Relaxed structures from a DFT study of these cases:
- the reaction GaCl3(NH3)* + NH3(g) → GaCl3(NH3)2* at a top Ga atom (originally bonded to 3 O) on bare β-Ga2O3(010)
- the reaction GaCl3(NH3)2* + 3 H* (on O) → Ga vacancy holding 3 H + GaCl3(NH3)2(g) at a top Ga atom (originally bonded to 3 O) on bare β-Ga2O3(010)
- the reaction Ga* + 3 HCl(g) + 2 NH3(g) → Ga vacancy holding 3 H + GaCl3(NH3)2(g) at a top Ga atom (originally bonded to 3 O) on bare β-Ga2O3(010)
- the etch reaction 1/2 Ga2O3(s) + 3 HCl(g) + 2 NH3(g) → GaCl3(NH3)2(g) + 1.5 H2O(g) of bulk Ga2O3 (C2/m)
- a top Ga atom (originally bonded to 3 O) carrying 3 Cl and 1 NH3 (the surface has 3 H on its O atoms) on bare β-Ga2O3(010)
- a top Ga atom (originally bonded to 3 O) carrying 3 Cl and 2 NH3 (the surface has 3 H on its O atoms) on bare β-Ga2O3(010)

They can include metastable forms and reference structures, such as a clean host or a free molecule. Learned potentials proposed many of the starting structures, and made any amorphous part.

A slab (3 Cl, 48 Ga, 9 H, 2 N and 72 O atoms), relaxed in r2SCAN+rVV10 with the first 40 atoms held:
134
Lattice="11.595 0 0 -2.9132 11.8541 0 0 0 27.5" pbc="T T F"
O 1.456 0.069 6.014
O 7.253 0.069 6.014
O 1.499 3.641 6.036
O 7.296 3.641 6.036
O 4.134 3.983 6
O 9.931 3.983 6
O -1.263 7.878 6
O 4.535 7.878 6
O 1.372 8.219 6.035
O 7.17 8.219 6.035
O 1.416 11.791 6.014
O 7.213 11.791 6.014
Ga 1.415 1.8 6.404
Ga 7.213 1.8 6.404
Ga -0.049 4.481 6.366
Ga 5.748 4.481 6.366
Ga 2.92 7.38 6.366
Ga 8.718 7.38 6.366
Ga 1.456 10.06 6.404
Ga 7.253 10.06 6.404
Ga 4.34 0.983 7.488
Ga 10.137 0.983 7.488
Ga 3.006 4.064 7.471
Ga 8.803 4.064 7.471
Ga -0.135 7.796 7.471
Ga 5.663 7.796 7.471
Ga -1.469 10.877 7.488
Ga 4.329 10.877 7.488
O 0.099 5.854 7.574
O 5.896 5.854 7.574
O 2.772 6.006 7.574
O 8.57 6.006 7.574
O 0.068 2.008 7.723
O 5.866 2.008 7.723
O 2.818 2.07 7.684
O 8.616 2.07 7.684
O 0.053 9.79 7.684
O 5.85 9.79 7.684
O 2.803 9.852 7.722
O 8.6 9.852 7.722
O 4.195 4.074 9.042
O 9.992 4.089 9.033
O -1.343 7.787 9.034
O 4.287 0.017 9.118
O 10.102 0.024 9.129
O 1.571 3.872 9.1
O 7.353 3.874 9.133
O 4.489 7.789 9.058
O 1.293 7.989 9.113
O 7.119 8 9.147
O -1.417 11.832 9.111
O 4.344 11.827 9.117
Ga 1.338 1.886 9.238
Ga 0.024 4.904 9.179
Ga 5.808 4.921 9.178
Ga 8.636 6.931 9.191
Ga 2.866 6.962 9.175
Ga 1.529 9.97 9.182
Ga 7.144 1.879 9.276
Ga 7.324 9.98 9.292
Ga 2.995 4.028 10.516
Ga 8.819 4.001 10.512
Ga -0.173 7.79 10.492
O 2.783 2.07 10.647
O 8.606 2.076 10.618
Ga 5.679 7.877 10.565
O 0.051 9.781 10.631
O 5.858 9.789 10.618
Ga 4.329 10.803 10.648
Ga 4.318 1.028 10.656
Ga 10.126 1.016 10.683
O 0.148 1.87 10.721
O 0.06 5.922 10.683
O 2.853 5.941 10.669
O 8.612 5.919 10.704
O 5.869 5.966 10.673
O 2.709 9.954 10.715
Ga -1.492 10.892 10.677
O 5.941 1.852 10.775
O 8.508 10.027 10.824
O 1.523 3.929 12.047
O 4.263 3.99 12.013
O 10.033 4.021 12.038
O -1.344 7.864 12.053
O 4.465 7.892 12.104
O 1.45 7.977 12.094
Ga 1.367 9.942 12.052
O 1.609 0.024 12.237
O 7.248 3.818 12.151
Ga 5.786 4.947 12.203
O 7.221 8.031 12.23
O 1.395 11.827 12.236
O 4.486 11.825 12.228
O 9.996 0.053 12.33
Ga 1.255 1.952 12.32
Ga -0.004 4.965 12.303
Ga 2.941 6.868 12.274
Ga 8.696 6.897 12.293
H 5.461 11.739 12.42
Ga 6.928 1.88 12.46
Ga 7.616 9.984 12.574
Ga 8.73 4.039 13.349
Ga 2.94 4.131 13.344
Ga 0.012 7.743 13.345
Ga 5.672 7.929 13.505
Ga 4.125 1.125 13.712
O 0.064 2.154 13.691
O 8.55 2.246 13.725
O 2.767 2.356 13.684
O 6.006 6.025 13.711
O 0.312 9.571 13.652
Ga 10.136 1.276 13.771
O 8.52 5.794 13.779
O 2.977 5.852 13.766
O -0.008 6.02 13.782
O 6.162 9.7 13.842
Ga -1.096 10.805 13.751
O 5.753 1.803 13.88
H 7.001 5.921 13.923
O 8.941 9.961 13.9
H 4.009 11.156 14.121
O 2.895 0.075 14.87
N 4.129 11.171 15.135
H 2.359 0.809 15.21
H 7.064 0.301 15.4
H 8.22 9.368 15.43
Cl 4.5 7.997 15.504
H 3.32 10.752 15.586
Ga 5.778 10.079 15.711
Cl 10.059 0.318 15.786
N 7.556 9.144 16.196
H 7.462 8.138 16.298
H 7.89 9.512 17.08
Cl 5.25 10.351 17.875

A slab (3 Cl, 48 Ga, 9 H, 2 N and 72 O atoms), relaxed in r2SCAN+rVV10 with the first 40 atoms held:
134
Lattice="11.595 0 0 -2.9132 11.8541 0 0 0 27.5" pbc="T T F"
O 1.456 0.069 6.014
O 7.253 0.069 6.014
O 1.499 3.641 6.036
O 7.296 3.641 6.036
O 4.134 3.983 6
O 9.931 3.983 6
O -1.263 7.878 6
O 4.535 7.878 6
O 1.372 8.219 6.035
O 7.17 8.219 6.035
O 1.416 11.791 6.014
O 7.213 11.791 6.014
Ga 1.415 1.8 6.404
Ga 7.213 1.8 6.404
Ga -0.049 4.481 6.366
Ga 5.748 4.481 6.366
Ga 2.92 7.38 6.366
Ga 8.718 7.38 6.366
Ga 1.456 10.06 6.404
Ga 7.253 10.06 6.404
Ga 4.34 0.983 7.488
Ga 10.137 0.983 7.488
Ga 3.006 4.064 7.471
Ga 8.803 4.064 7.471
Ga -0.135 7.796 7.471
Ga 5.663 7.796 7.471
Ga -1.469 10.877 7.488
Ga 4.329 10.877 7.488
O 0.099 5.854 7.574
O 5.896 5.854 7.574
O 2.772 6.006 7.574
O 8.57 6.006 7.574
O 0.068 2.008 7.723
O 5.866 2.008 7.723
O 2.818 2.07 7.684
O 8.616 2.07 7.684
O 0.053 9.79 7.684
O 5.85 9.79 7.684
O 2.803 9.852 7.722
O 8.6 9.852 7.722
O 4.196 4.075 9.041
O 9.991 4.09 9.032
O -1.344 7.789 9.033
O 4.29 0.014 9.117
O 10.102 0.024 9.13
O 1.571 3.873 9.097
O 7.351 3.874 9.132
O 4.488 7.79 9.057
O 1.292 7.989 9.116
O 7.118 8.003 9.148
O -1.414 11.829 9.113
O 4.344 11.826 9.117
Ga 1.344 1.886 9.235
Ga 0.023 4.904 9.179
Ga 5.807 4.924 9.18
Ga 8.635 6.934 9.188
Ga 2.865 6.961 9.176
Ga 1.531 9.969 9.182
Ga 7.143 1.878 9.275
Ga 7.325 9.982 9.294
Ga 2.996 4.026 10.515
Ga 8.813 4.005 10.507
Ga -0.175 7.786 10.492
O 2.788 2.067 10.634
O 8.606 2.076 10.617
Ga 5.675 7.878 10.564
O 0.051 9.78 10.642
O 5.859 9.789 10.62
Ga 4.329 10.803 10.648
Ga 4.319 1.023 10.657
Ga 10.127 1.019 10.683
O 0.154 1.862 10.718
O 0.059 5.919 10.685
O 2.859 5.941 10.669
O 8.606 5.923 10.7
O 5.866 5.968 10.676
O 2.711 9.948 10.715
Ga -1.488 10.897 10.682
O 5.942 1.85 10.775
O 8.512 10.033 10.829
O 1.531 3.931 12.032
O 4.265 3.984 12.015
O 10.018 4.03 12.026
O 7.244 3.822 12.15
O -1.344 7.859 12.054
O 4.465 7.89 12.11
O 1.456 7.973 12.1
Ga 1.372 9.935 12.056
Ga 5.781 4.95 12.207
O 7.227 8.036 12.236
O 1.399 11.821 12.236
O 4.487 11.826 12.228
O 1.61 0.03 12.253
O 10.001 0.058 12.332
Ga 1.249 1.959 12.325
Ga -0.006 4.944 12.303
Ga 2.945 6.857 12.28
Ga 8.695 6.893 12.291
H 5.463 11.743 12.419
Ga 6.923 1.885 12.459
Ga 7.625 9.99 12.576
Ga 8.727 4.039 13.347
Ga 2.936 4.109 13.343
Ga 0.014 7.719 13.34
Ga 5.678 7.933 13.505
O 0.015 2.238 13.642
O 2.747 2.323 13.646
Ga 4.123 1.135 13.718
O 8.537 2.247 13.727
O 6.007 6.03 13.714
O 0.311 9.542 13.674
Ga -1.087 10.814 13.75
Ga 10.133 1.293 13.764
O 2.981 5.832 13.768
O 8.519 5.794 13.78
O -0.008 6 13.782
O 6.175 9.705 13.843
O 5.752 1.811 13.882
H 7.003 5.924 13.925
O 8.95 9.973 13.909
H 4.018 11.164 14.107
O 3.024 0.003 14.876
N 4.157 11.203 15.119
H 7.09 0.338 15.364
H 8.234 9.377 15.438
H 0.604 11.178 15.354
Cl 4.497 8.023 15.499
H 3.37 10.78 15.6
Ga 5.804 10.105 15.701
Cl 10.087 0.327 15.776
N 7.567 9.156 16.202
H 7.464 8.151 16.301
H 7.899 9.521 17.088
Cl 5.236 10.378 17.857

A molecule (3 Cl, 1 Ga, 6 H and 2 N atoms), relaxed in r2SCAN+rVV10:
12
pbc="F F F"
Ga 0 0 -0.001
Cl -1.155 -1.865 -0.22
Cl -1.045 1.912 0.335
Cl 2.201 -0.047 -0.116
N -0.104 0.312 -2.107
H -1.071 0.377 -2.402
H 0.337 -0.459 -2.595
H 0.373 1.172 -2.356
N 0.104 -0.312 2.107
H -0.829 -0.326 2.503
H 0.634 0.433 2.544
H 0.557 -1.197 2.307
